Relaxed surfaces of Be2GeSiP4 (I-4)

Miller indices refer to the conventional cell with roughly a = 5.2 Å, c = 10.3 Å. A slab's termination, or an adsorbate's site, needn't be the most stable one. Unless it was free, the lattice is the bulk crystal's, which may come from another functional.

A (121) slab (10 Be, 5 Ge, 20 P and 5 Si atoms), relaxed in r2SCAN+rVV10 with the first 15 atoms held:
40
Lattice="6.2936 0 0 0.0097 9.6178 0 0 0 24.9082" pbc="T T F"
P 4.166 4.742 10.462
Be 2.101 4.123 10.664
P 3.16 8.33 11.012
Si 1.055 7.558 11.225
P 2.174 2.101 11.439
Ge 6.294 1.375 11.786
P 1.005 5.439 11.989
Be 5.248 4.81 12.347
P 6.267 8.865 12.706
Be 4.202 8.245 12.909
P 5.252 2.834 13.256
Si 3.147 2.062 13.47
P 4.275 6.224 13.683
Ge 2.101 5.497 14.031
P 3.106 9.562 14.233
P 3.987 4.065 7.054
P 3.317 6.214 7.348
Ge 2.268 2.698 7.785
P 2.234 0.5 7.937
Be 1.382 6.138 8.216
Be 0.331 0.117 8.727
P 0.909 4.196 8.757
Si 5.125 3.462 8.969
P 0.127 7.622 9.143
Ge 4.187 6.813 9.469
P 5.156 1.311 9.677
Be 3.101 0.675 10.045
Be 1.057 8.937 14.581
P 2.029 3.375 14.935
Be 6.23 2.847 15.23
P 0.956 6.916 15.445
Si 5.148 6.063 15.778
P 0.045 0.809 15.887
Ge 4.267 9.524 16.319
Be 3.438 3.205 16.522
P 5.305 4.092 16.726
Be 2.167 7.537 17.021
Si 1.535 0.067 17.319
P 4.228 7.44 17.302
P 3.186 1.43 17.721
